Relaxed structures from a DFT study of interstitial H in amorphous InGaZnO4 of low density (4.75 g/cm³)

They can include metastable forms and reference structures, such as a clean host or a free molecule. Learned potentials proposed many of the starting structures, and made any amorphous part.

A periodic cell (24 Ga, 24 In, 96 O and 24 Zn atoms), relaxed in r2SCAN:
168
Lattice="13.7735 0 0 0 13.7735 0 0 0 13.7735" pbc="T T T"
In 8.199 4.139 0
O 11.752 0.156 0.187
Ga 12.969 1.532 0.173
O 3.539 9.584 0.163
O 2.462 6.974 0.291
O 5.727 7.654 0.405
Ga 2.074 11.025 0.358
O 5.401 2.784 0.647
O 9.837 5.452 0.613
In 10.611 8.935 0.637
O 0.679 12.37 0.581
O 8.818 2.296 0.749
Ga 2.548 5.144 0.671
Zn 4.668 1.003 0.828
Ga 7.527 7.069 0.82
Zn 12.505 12.149 0.821
O 6.833 10.822 0.902
Zn 6.887 12.699 0.902
O 2.814 0.661 1.098
O 12.333 4.877 1.389
O 7.233 5.31 1.54
In 3.952 7.77 1.568
O 8.747 13.393 1.577
O 13.264 2.034 1.913
O 4.003 5.329 1.886
Zn 5.558 4.169 2
O 6.016 0.302 2.128
O 1.478 4.538 2.12
Ga 10.879 5.789 2.11
O 2.701 11.534 2.074
O 9.806 10.087 2.242
Ga 13.561 3.844 2.304
O 11.091 7.59 2.263
In 7.837 1.423 2.384
Zn 7.675 9.95 2.364
O 7.721 7.974 2.575
O 11.809 12.582 2.599
O 4.955 9.438 2.812
In 9.865 12.074 2.946
In 2.41 13.557 2.914
Zn 12.728 0.423 3.032
O 6.991 3.167 3.195
Ga 3.931 10.902 3.236
Zn 8.114 4.793 3.256
O 3.118 7.447 3.434
O 10.019 4.962 3.536
Zn 10.039 8.542 3.453
In 2.641 5.436 3.64
O 3.724 1.385 3.735
Ga 5.261 0.366 3.824
O 0.65 13.709 3.86
O 13.031 4.121 4.03
O 8.038 11.085 3.993
O 4.245 12.591 4.029
O 9.482 2.113 4.352
Ga 7.534 7.539 4.369
In 11.136 3.496 4.548
O 6.916 0.621 4.587
O 4.011 4.141 4.635
O 7.01 5.835 4.55
In 4.381 8.541 4.668
O 12.131 1.274 4.785
O 9.726 12.962 4.898
Zn 7.651 2.461 5.008
O 9.113 8.271 5.029
O 3.356 10.305 4.955
Ga 3.289 2.514 5.149
Zn 7.772 12.772 5.09
Ga 10.442 0.771 5.314
O 1.472 5.734 5.354
O 1.49 2.575 5.515
O 6.487 8.685 5.533
In 0.375 0.778 5.73
In 5.56 4.923 5.757
In 8.259 10.007 5.857
Zn 3.283 11.961 5.87
In 0.216 4.216 5.971
O 4.447 6.988 6.02
O 6.776 3.352 6.346
O 1.973 13.332 6.409
O 4.167 1.672 6.529
O 11.931 3.807 6.469
Zn 2.711 6.381 6.622
O 7.399 11.751 6.705
O 10.299 1.403 7.072
Zn 5.838 2.073 7.397
In 5.888 7.744 7.385
O 4.351 12.675 7.387
Ga 3.207 0.396 7.482
O 13.369 1.465 7.58
O 3.453 4.77 7.624
O 6.921 0.526 7.676
Ga 11.77 2.407 7.669
O 5.972 5.564 7.709
O 9.334 9.842 7.658
Ga 6.118 12.658 7.783
Zn 8.737 0.869 8.032
O 0.608 4.254 8.148
O 7.738 7.403 8.321
O 2.175 7.097 8.379
Zn 0.951 2.215 8.793
O 5.008 8.875 8.844
In 8.64 11.368 8.838
Ga 2.052 5.196 8.883
O 2.615 1.259 8.963
Ga 4.721 4.618 9.004
Ga 7.28 5.803 9.008
Zn 9.099 8.498 9.057
O 5.548 2.909 9.208
O 12.626 6.794 9.221
O 9.525 13.145 9.181
O 6.628 11.747 9.272
O 11.574 3.146 9.37
Zn 3.453 8.101 9.62
In 0.549 7.866 9.717
O 8.486 1.855 9.827
O 8.303 4.506 9.754
In 13.074 4.756 9.866
O 3.221 4.357 10.139
Ga 7.116 3.086 10.203
O 5.854 5.611 10.21
In 6.123 9.997 10.235
Zn 3.972 1.565 10.278
O 8.339 9.878 10.352
O 0.31 2.821 10.54
Zn 9.992 3.101 10.473
O 1.144 5.863 10.531
O 2.032 9.041 10.534
Ga 9.303 0.332 10.691
O 9.546 7.399 10.685
O 5.085 0.06 10.774
O 12.948 9.07 10.912
In 11.623 7.418 11.036
Zn 12.431 2.026 11.122
O 10.713 1.204 11.44
O 11.834 5.387 11.42
Zn 8.958 5.679 11.378
O 3.625 7.086 11.395
Ga 2.746 5.383 11.624
O 6.38 8.524 11.738
O 5.141 10.94 11.808
O 6.561 2.746 11.928
Zn 8.381 8.602 11.881
Zn 6.556 0.696 11.964
O 3.509 2.155 12.063
Zn 1.588 2.703 12.071
O 9.554 3.978 12.123
In 5.601 6.558 12.114
Ga 4.513 12.634 12.065
O 8.365 13.751 12.218
In 2.383 8.449 12.526
Ga 4.867 3.21 12.719
O 7.53 5.939 12.743
Ga 12.978 9.499 12.724
O 4.365 4.962 12.75
O 2.825 12.344 12.802
O 0.673 1.151 12.871
O 12.336 2.858 12.903
O 1.776 4.45 12.932
O 11.887 7.957 13.079
In 11.407 4.62 13.25
O 0.927 9.703 13.37
In 5.632 9.721 13.448
O 5.597 13.469 13.382
In 9.821 0.699 13.596
Ga 1.758 13.665 13.576
O 11.835 10.577 13.689
O 8.674 8.346 13.751

A periodic cell (24 Ga, 1 H, 24 In, 96 O and 24 Zn atoms, charge +1), relaxed in r2SCAN:
169
Lattice="13.7735 0 0 0 13.7735 0 0 0 13.7735" pbc="T T T"
In 8.232 4.177 0.008
O 11.785 0.168 0.194
Ga 12.985 1.559 0.168
O 3.542 9.59 0.15
O 2.466 6.967 0.273
O 5.726 7.657 0.405
Ga 2.055 11.007 0.381
O 9.857 5.481 0.604
In 10.601 8.938 0.633
O 0.677 12.361 0.583
O 8.807 2.3 0.712
O 5.395 2.807 0.654
Ga 2.556 5.14 0.664
Ga 7.529 7.087 0.821
Zn 12.505 12.144 0.822
O 6.81 10.861 0.934
Zn 4.664 1.061 0.956
Zn 6.901 12.728 0.99
O 2.821 0.655 1.127
O 12.348 4.895 1.377
O 7.247 5.323 1.543
In 3.946 7.766 1.563
O 8.772 13.415 1.602
O 13.265 2.054 1.909
O 4.01 5.344 1.88
Zn 5.572 4.196 2.009
O 1.489 4.541 2.113
Ga 10.894 5.797 2.109
O 2.689 11.529 2.082
O 6.072 0.347 2.191
O 9.8 10.091 2.248
Ga 13.568 3.861 2.3
O 11.094 7.598 2.26
In 7.923 1.464 2.417
Zn 7.678 9.956 2.367
O 7.719 7.985 2.574
O 11.819 12.587 2.598
O 4.955 9.44 2.804
In 9.884 12.07 2.949
In 2.406 13.55 2.943
Zn 12.719 0.441 3.01
O 6.992 3.176 3.204
Ga 3.932 10.902 3.233
Zn 8.116 4.806 3.269
O 3.113 7.457 3.429
O 10.026 4.941 3.517
Zn 10.057 8.546 3.462
In 2.637 5.449 3.636
O 3.726 1.396 3.734
Ga 5.261 0.376 3.871
O 0.631 13.726 3.855
O 13.031 4.137 4.021
O 8.033 11.084 4.009
O 4.233 12.6 4.018
O 9.437 2.083 4.299
Ga 7.536 7.551 4.366
In 11.141 3.478 4.526
O 7.006 5.849 4.549
O 4.013 4.157 4.63
O 6.856 0.611 4.733
In 4.383 8.544 4.66
O 12.095 1.304 4.76
O 9.727 12.949 4.903
Zn 7.62 2.463 5.018
O 9.121 8.269 5.03
O 3.355 10.306 4.95
Ga 3.276 2.537 5.136
Zn 7.776 12.761 5.066
Ga 10.417 0.773 5.302
O 1.473 5.742 5.352
O 1.48 2.587 5.513
O 6.493 8.702 5.532
In 0.351 0.797 5.716
In 5.553 4.947 5.759
In 8.279 10.003 5.859
Zn 3.228 11.952 5.859
In 0.205 4.234 5.962
O 4.448 7.003 6.026
O 6.779 3.382 6.362
O 1.95 13.343 6.393
O 4.15 1.695 6.522
O 11.921 3.807 6.453
Zn 2.705 6.399 6.618
O 7.412 11.756 6.735
O 10.264 1.43 7.05
Zn 5.826 2.089 7.368
In 5.888 7.772 7.383
O 4.325 12.684 7.353
Ga 3.186 0.411 7.452
O 13.351 1.464 7.568
O 3.462 4.783 7.621
Ga 11.754 2.415 7.657
O 5.977 5.589 7.714
O 9.311 9.889 7.676
Ga 6.096 12.676 7.686
O 6.88 0.552 7.762
Zn 8.715 0.906 8.037
O 0.61 4.25 8.14
O 7.733 7.438 8.326
O 2.183 7.096 8.382
Zn 0.939 2.204 8.778
O 5 8.914 8.835
In 8.56 11.422 8.825
Ga 2.056 5.189 8.874
O 2.628 1.26 8.957
Ga 4.733 4.659 8.994
Ga 7.294 5.831 9.004
Zn 9.089 8.544 9.06
O 5.535 2.916 9.218
O 12.639 6.8 9.214
O 9.486 13.171 9.18
O 6.504 11.884 9.309
O 11.577 3.145 9.363
Zn 3.457 8.105 9.612
O 8.314 4.528 9.744
In 0.558 7.872 9.714
O 8.483 1.881 9.845
In 13.078 4.76 9.854
O 3.235 4.328 10.133
Zn 3.996 1.796 10.177
Ga 7.124 3.122 10.201
O 5.875 5.604 10.218
In 6.086 10.036 10.236
H 5.628 13.2 10.183
O 8.265 9.932 10.328
O 0.322 2.811 10.531
Zn 10 3.133 10.47
O 1.158 5.85 10.524
O 2.043 9.047 10.532
Ga 9.305 0.355 10.696
O 9.535 7.45 10.685
O 5.144 0.034 10.796
O 12.963 9.069 10.916
In 11.623 7.433 11.018
Zn 12.434 2.033 11.111
O 10.718 1.212 11.447
O 11.822 5.396 11.394
Zn 8.967 5.714 11.378
O 3.63 7.079 11.378
Ga 2.751 5.378 11.613
O 6.349 8.553 11.734
O 6.555 2.774 11.926
Zn 8.352 8.632 11.871
O 5.214 11.011 11.858
O 3.57 2.104 12.018
Zn 1.615 2.679 12.049
O 9.557 4.007 12.116
In 5.603 6.571 12.114
Zn 6.66 0.832 12.194
Ga 4.527 12.643 12.224
O 8.39 13.751 12.239
In 2.385 8.447 12.519
Ga 4.855 3.221 12.732
O 4.371 4.969 12.74
O 7.537 5.968 12.744
Ga 12.975 9.492 12.729
O 2.827 12.357 12.829
O 0.698 1.162 12.885
O 12.337 2.871 12.89
O 1.811 4.414 12.923
O 11.87 7.955 13.07
In 11.429 4.648 13.239
O 0.926 9.691 13.377
O 5.604 13.557 13.436
In 5.646 9.722 13.474
In 9.863 0.714 13.597
Ga 1.753 13.669 13.612
O 8.649 8.389 13.747
O 11.835 10.573 13.694

A periodic cell (24 Ga, 1 H, 24 In, 96 O and 24 Zn atoms, charge +1), relaxed in HSE06:
169
Lattice="13.7735 0 0 0 13.7735 0 0 0 13.7735" pbc="T T T"
O 3.525 9.579 0.142
O 11.75 0.186 0.195
Ga 12.959 1.567 0.22
O 2.441 6.972 0.296
O 5.704 7.656 0.403
Ga 2.021 10.991 0.375
O 0.639 12.331 0.548
O 8.749 2.319 0.606
O 5.437 2.754 0.64
O 9.919 5.493 0.619
In 10.597 8.97 0.626
Ga 2.482 5.157 0.715
Ga 7.505 7.136 0.829
Zn 12.465 12.152 0.814
Zn 4.591 1.033 0.883
O 6.784 10.822 0.914
Zn 6.854 12.684 0.942
O 2.766 0.629 1.121
O 12.376 4.927 1.419
O 7.265 5.349 1.503
In 3.926 7.77 1.563
O 8.694 13.458 1.568
Zn 5.575 4.237 1.906
O 3.976 5.316 1.872
O 13.248 2.054 1.956
Ga 10.931 5.856 2.127
O 2.639 11.517 2.076
O 5.95 0.283 2.152
In 7.679 1.492 2.17
O 1.452 4.548 2.167
O 9.809 10.148 2.234
O 11.118 7.658 2.254
Ga 13.535 3.852 2.37
Zn 7.715 9.984 2.353
O 7.694 8.015 2.567
O 11.784 12.613 2.586
O 4.881 9.438 2.813
In 9.854 12.141 2.948
In 2.387 13.544 2.943
Zn 12.731 0.421 3.095
O 7.041 3.184 3.139
Zn 8.133 4.837 3.239
Ga 3.851 10.885 3.249
O 3.129 7.421 3.429
O 10.032 5.061 3.543
Zn 10.119 8.63 3.473
O 3.699 1.383 3.747
In 2.634 5.435 3.665
Ga 5.213 0.342 3.869
O 0.658 13.687 3.9
O 8.06 11.117 4.005
O 4.171 12.579 4.026
O 12.999 4.142 4.087
Ga 7.551 7.573 4.354
O 9.559 2.234 4.498
O 7.013 5.871 4.517
O 6.819 0.61 4.674
In 11.095 3.646 4.653
O 3.992 4.151 4.662
In 4.364 8.539 4.661
O 12.185 1.222 4.861
Zn 7.659 2.427 4.935
O 9.711 13.061 4.869
O 9.128 8.311 5.001
O 3.311 10.278 4.969
Zn 7.789 12.802 5.074
Ga 3.264 2.52 5.154
Ga 10.479 0.829 5.365
O 1.473 5.723 5.375
O 1.471 2.564 5.535
O 6.497 8.702 5.525
In 5.583 4.937 5.708
In 0.356 0.763 5.768
In 8.265 10.02 5.841
Zn 3.19 11.919 5.899
In 0.229 4.213 6.009
O 4.45 7.015 6.022
O 6.763 3.348 6.266
O 4.128 1.672 6.539
O 11.954 3.828 6.541
O 1.925 13.305 6.467
Zn 2.708 6.408 6.633
O 7.411 11.761 6.718
O 10.333 1.388 7.145
Zn 5.84 2.077 7.313
In 5.896 7.758 7.367
O 4.334 12.671 7.357
Ga 3.184 0.384 7.481
O 13.382 1.463 7.626
O 3.456 4.812 7.646
O 9.301 9.894 7.647
O 6.9 0.543 7.737
Ga 11.794 2.409 7.721
O 5.989 5.566 7.655
Ga 6.104 12.672 7.682
Zn 8.739 0.875 8.052
O 0.634 4.25 8.179
O 7.755 7.403 8.264
O 2.179 7.109 8.395
Zn 0.959 2.192 8.832
O 5.028 8.882 8.84
In 8.559 11.396 8.818
Ga 2.071 5.199 8.904
Ga 7.297 5.805 8.942
O 2.644 1.236 8.985
Ga 4.745 4.663 8.978
Zn 9.09 8.524 9.017
O 5.551 2.922 9.178
O 12.664 6.79 9.23
O 9.489 13.125 9.197
O 6.511 11.86 9.293
O 11.616 3.158 9.421
Zn 3.462 8.103 9.624
O 8.29 4.512 9.722
In 0.569 7.868 9.72
O 8.509 1.856 9.849
In 13.118 4.762 9.883
O 3.267 4.322 10.143
O 5.866 5.678 10.146
Zn 4.008 1.816 10.178
Ga 7.137 3.082 10.16
In 6.09 10.021 10.23
H 5.608 13.147 10.161
O 8.255 9.904 10.296
Zn 10.02 3.09 10.503
O 1.2 5.854 10.544
O 0.349 2.817 10.579
O 2.044 9.031 10.552
Ga 9.332 0.323 10.696
O 9.567 7.453 10.656
O 5.13 13.758 10.767
O 12.966 9.069 10.905
In 11.641 7.435 11.016
Zn 12.461 2.039 11.163
Zn 8.964 5.721 11.315
O 10.72 1.209 11.449
O 3.643 7.083 11.413
O 11.957 5.44 11.459
Ga 2.806 5.366 11.63
O 6.36 8.558 11.742
O 5.182 10.982 11.835
O 6.542 2.71 11.86
Zn 8.365 8.616 11.857
O 3.593 2.092 12.032
Zn 6.653 0.771 12.128
Zn 1.637 2.666 12.091
O 9.62 4.072 12.095
In 5.631 6.571 12.078
Ga 4.492 12.612 12.19
O 8.402 13.724 12.224
In 2.372 8.431 12.527
Ga 4.9 3.203 12.713
O 4.455 4.95 12.695
O 7.559 5.983 12.703
Ga 12.962 9.505 12.713
O 2.8 12.35 12.82
O 0.665 1.171 12.922
O 12.297 2.868 12.942
O 1.871 4.409 12.945
O 11.847 7.987 13.057
In 11.494 4.69 13.262
O 0.91 9.668 13.374
O 5.579 13.531 13.392
In 5.614 9.705 13.456
In 9.845 0.721 13.581
Ga 1.704 13.642 13.602
O 8.658 8.392 13.743
O 11.813 10.587 13.661
In 8.317 4.255 13.758

A periodic cell (24 Ga, 24 In, 96 O and 24 Zn atoms), relaxed in HSE06:
168
Lattice="13.7735 0 0 0 13.7735 0 0 0 13.7735" pbc="T T T"
O 11.708 0.191 0.197
Ga 12.93 1.556 0.244
O 3.515 9.555 0.162
O 2.431 6.963 0.339
O 5.699 7.644 0.411
Ga 2.018 10.987 0.364
O 8.772 2.376 0.537
O 0.612 12.314 0.543
O 9.958 5.527 0.616
In 10.585 8.998 0.621
Zn 4.537 0.916 0.741
O 5.561 2.649 0.652
Ga 2.465 5.15 0.748
Zn 12.435 12.165 0.819
Ga 7.492 7.173 0.869
O 6.774 10.781 0.89
Zn 6.841 12.646 0.867
O 2.716 0.626 1.107
O 12.39 4.95 1.451
O 7.279 5.37 1.47
O 8.607 13.498 1.47
In 3.924 7.788 1.574
In 7.372 1.606 1.812
Zn 5.579 4.241 1.874
O 3.974 5.269 1.879
O 13.234 2.046 1.978
O 5.851 0.222 2.124
Ga 10.944 5.9 2.133
O 2.615 11.504 2.076
O 1.441 4.536 2.198
O 9.784 10.194 2.208
O 11.117 7.705 2.263
Ga 13.52 3.843 2.402
Zn 7.684 10.008 2.367
O 7.684 8.037 2.587
O 11.728 12.628 2.58
O 4.866 9.44 2.83
In 9.771 12.216 2.91
In 2.365 13.541 2.935
Zn 12.713 0.403 3.125
O 7.018 3.2 3.073
Zn 8.137 4.833 3.213
Ga 3.818 10.877 3.262
O 3.144 7.398 3.437
O 10.024 5.125 3.548
Zn 10.098 8.697 3.459
In 2.643 5.416 3.687
O 3.656 1.374 3.755
Ga 5.17 0.331 3.857
O 0.645 13.651 3.912
O 8.036 11.147 3.989
O 4.127 12.569 4.036
O 12.986 4.148 4.116
Ga 7.561 7.576 4.372
O 7.029 5.87 4.498
O 9.59 2.311 4.572
O 6.722 0.604 4.723
In 11.069 3.737 4.703
O 3.988 4.132 4.682
In 4.362 8.534 4.679
Zn 7.649 2.361 4.812
O 9.653 13.138 4.827
O 12.209 1.177 4.895
O 9.126 8.351 4.996
O 3.299 10.266 4.988
Zn 7.74 12.831 5.092
Ga 3.26 2.5 5.179
Ga 10.482 0.864 5.366
O 1.475 5.714 5.393
O 1.462 2.551 5.539
O 6.493 8.69 5.535
In 5.62 4.893 5.684
In 0.368 0.737 5.788
In 8.235 10.049 5.845
Zn 3.234 11.923 5.918
In 0.238 4.197 6.032
O 4.453 6.994 6.016
O 6.787 3.295 6.182
O 1.946 13.296 6.488
O 4.124 1.667 6.566
O 11.962 3.847 6.578
Zn 2.729 6.373 6.651
O 7.398 11.771 6.702
O 10.368 1.366 7.166
Zn 5.88 2.045 7.283
In 5.898 7.713 7.371
O 4.36 12.662 7.391
Ga 3.207 0.369 7.518
O 13.397 1.466 7.642
O 5.997 5.526 7.622
O 9.322 9.855 7.628
Ga 11.808 2.405 7.738
O 3.452 4.783 7.662
O 6.934 0.519 7.762
Ga 6.124 12.655 7.796
Zn 8.771 0.829 8.039
O 0.649 4.24 8.198
O 7.769 7.354 8.249
O 2.199 7.094 8.409
In 8.64 11.34 8.846
Zn 0.968 2.195 8.853
Ga 2.092 5.183 8.931
Ga 7.282 5.758 8.925
O 5.043 8.826 8.853
O 2.615 1.209 9.009
Ga 4.748 4.588 8.98
Zn 9.101 8.478 8.999
O 5.611 2.916 9.115
O 12.681 6.781 9.227
O 9.56 13.085 9.187
O 6.635 11.709 9.262
O 11.641 3.16 9.437
O 8.286 4.479 9.711
In 0.592 7.843 9.73
Zn 3.488 8.061 9.655
O 8.565 1.832 9.826
In 13.141 4.752 9.901
Ga 7.151 3.012 10.122
O 5.838 5.69 10.11
O 3.277 4.303 10.164
In 6.127 9.973 10.231
Zn 3.935 1.506 10.338
O 8.324 9.835 10.321
Zn 10.044 3.049 10.516
O 0.364 2.816 10.606
O 1.222 5.845 10.56
O 9.607 7.414 10.63
O 2.066 8.996 10.574
Ga 9.369 0.294 10.676
O 5.033 13.748 10.744
O 12.985 9.067 10.905
In 11.663 7.433 11.017
Zn 12.486 2.026 11.196
Zn 8.983 5.688 11.238
O 10.741 1.195 11.451
O 12.07 5.474 11.508
O 3.655 7.048 11.464
Ga 2.841 5.327 11.653
O 6.383 8.517 11.748
O 6.559 2.61 11.813
O 5.109 10.898 11.791
Zn 6.565 0.571 11.861
Zn 8.39 8.555 11.858
Ga 4.462 12.578 12.05
Zn 1.623 2.669 12.143
O 9.702 4.101 12.072
In 5.653 6.529 12.066
O 3.559 2.09 12.156
O 8.389 13.696 12.164
O 7.588 5.96 12.628
In 2.366 8.401 12.55
Ga 4.98 3.136 12.698
O 4.516 4.883 12.715
Ga 12.96 9.514 12.712
O 2.787 12.323 12.818
O 0.624 1.15 12.919
O 12.319 2.88 12.966
O 1.871 4.422 12.969
O 11.835 8.008 13.058
In 11.537 4.709 13.277
O 5.574 13.44 13.341
O 0.905 9.653 13.38
In 5.595 9.689 13.426
In 9.789 0.694 13.57
O 11.804 10.605 13.643
Ga 1.676 13.616 13.579
In 8.374 4.314 13.714
O 8.662 8.365 13.751

A periodic cell (24 Ga, 1 H, 24 In, 96 O and 24 Zn atoms, net moment 1 μB), relaxed in r2SCAN:
169
Lattice="13.7735 0 0 0 13.7735 0 0 0 13.7735" pbc="T T T"
In 8.195 4.131 0.004
O 11.757 0.153 0.197
Ga 12.972 1.53 0.18
O 3.536 9.582 0.164
O 2.456 6.969 0.308
O 5.728 7.649 0.41
Ga 2.075 11.023 0.362
O 9.835 5.45 0.62
In 10.612 8.93 0.642
O 0.683 12.369 0.582
O 5.402 2.783 0.654
Ga 2.55 5.138 0.68
Zn 4.677 1 0.84
O 8.825 2.292 0.756
Ga 7.534 7.06 0.815
Zn 12.511 12.144 0.822
O 6.839 10.82 0.909
Zn 6.894 12.697 0.91
O 2.821 0.661 1.105
O 12.333 4.873 1.393
O 7.232 5.302 1.543
In 3.954 7.765 1.573
O 8.755 13.388 1.586
O 13.267 2.034 1.919
O 4.004 5.325 1.895
Zn 5.559 4.166 2.009
O 6.03 0.302 2.139
O 1.481 4.533 2.13
Ga 10.88 5.787 2.114
O 2.7 11.535 2.078
O 9.813 10.083 2.25
Ga 13.562 3.843 2.31
O 11.1 7.587 2.268
In 7.854 1.42 2.397
Zn 7.683 9.943 2.368
O 7.736 7.966 2.563
O 11.824 12.574 2.603
O 4.952 9.438 2.803
In 9.879 12.069 2.943
In 2.416 13.559 2.921
Zn 12.733 0.42 3.034
O 6.992 3.159 3.2
Ga 3.934 10.903 3.236
Zn 8.118 4.781 3.254
O 3.123 7.444 3.441
O 10.021 4.957 3.539
Zn 10.06 8.543 3.466
In 2.642 5.435 3.649
O 3.729 1.391 3.744
Ga 5.265 0.371 3.832
O 0.655 13.71 3.865
O 13.033 4.124 4.035
O 8.04 11.076 4.004
O 4.248 12.595 4.028
O 9.477 2.11 4.353
Ga 7.552 7.525 4.351
O 7.018 5.826 4.546
O 6.914 0.622 4.606
In 11.139 3.493 4.551
O 4.018 4.15 4.649
In 4.391 8.539 4.665
O 12.131 1.278 4.784
O 9.735 12.961 4.89
Zn 7.645 2.466 5.018
O 9.121 8.268 5.031
O 3.37 10.307 4.96
Zn 7.783 12.771 5.067
Ga 3.294 2.523 5.157
Ga 10.444 0.771 5.314
O 1.476 5.736 5.364
O 1.493 2.579 5.519
O 6.492 8.668 5.481
In 0.38 0.781 5.732
In 5.565 4.944 5.769
In 8.253 9.997 5.866
Zn 3.291 11.964 5.87
In 0.218 4.22 5.976
O 4.453 7.01 6.046
O 6.781 3.368 6.357
O 1.981 13.334 6.41
O 4.168 1.68 6.537
O 11.933 3.803 6.473
Zn 2.719 6.387 6.632
O 7.428 11.788 6.713
O 10.302 1.399 7.073
Zn 5.836 2.093 7.404
In 5.914 7.785 7.388
O 4.362 12.681 7.388
Ga 3.211 0.398 7.485
O 13.371 1.459 7.583
O 3.448 4.772 7.633
O 6.921 0.55 7.696
Ga 11.773 2.404 7.672
O 5.96 5.584 7.721
O 9.358 9.848 7.655
H 6.522 9.981 7.67
Ga 6.126 12.685 7.788
Zn 8.742 0.877 8.04
O 0.602 4.246 8.154
O 7.767 7.383 8.302
O 2.152 7.09 8.385
Zn 0.952 2.209 8.799
In 8.646 11.366 8.839
Ga 2.044 5.19 8.888
O 4.991 8.814 8.912
O 2.618 1.255 8.969
Ga 4.72 4.629 9.013
Ga 7.281 5.8 9.008
Zn 9.102 8.497 9.051
O 5.545 2.917 9.218
O 12.611 6.785 9.228
O 9.521 13.146 9.188
O 6.625 11.752 9.273
O 11.572 3.138 9.374
Zn 3.418 8.067 9.643
In 0.529 7.86 9.724
O 8.485 1.856 9.838
O 8.304 4.503 9.756
In 13.069 4.749 9.873
O 3.219 4.361 10.146
Ga 7.114 3.089 10.212
O 5.864 5.605 10.224
In 6.121 9.992 10.243
Zn 3.979 1.567 10.281
O 8.335 9.875 10.346
O 0.309 2.814 10.546
Zn 9.99 3.104 10.475
O 1.135 5.855 10.539
O 2.01 9.027 10.552
Ga 9.3 0.332 10.7
O 9.539 7.397 10.688
O 5.092 0.063 10.781
O 12.929 9.071 10.912
In 11.613 7.411 11.046
Zn 12.43 2.02 11.127
O 10.714 1.197 11.449
O 11.826 5.38 11.426
Zn 8.952 5.676 11.382
O 3.615 7.077 11.415
Ga 2.739 5.375 11.634
O 6.383 8.524 11.749
O 5.153 10.944 11.816
O 6.563 2.748 11.938
Zn 8.383 8.603 11.881
Zn 6.56 0.7 11.977
O 3.509 2.154 12.066
Zn 1.588 2.699 12.076
O 9.55 3.974 12.129
In 5.598 6.557 12.122
Ga 4.519 12.636 12.073
O 8.366 13.749 12.228
In 2.371 8.44 12.543
Ga 4.865 3.208 12.727
Ga 12.974 9.498 12.725
O 4.362 4.96 12.76
O 7.529 5.938 12.752
O 2.83 12.344 12.807
O 0.677 1.149 12.879
O 12.336 2.853 12.908
O 1.772 4.444 12.944
O 11.891 7.951 13.087
In 11.402 4.613 13.257
O 0.921 9.703 13.378
O 5.602 13.468 13.392
In 5.633 9.719 13.458
In 9.828 0.698 13.599
Ga 1.766 13.665 13.583
O 8.68 8.345 13.749
O 11.831 10.575 13.691
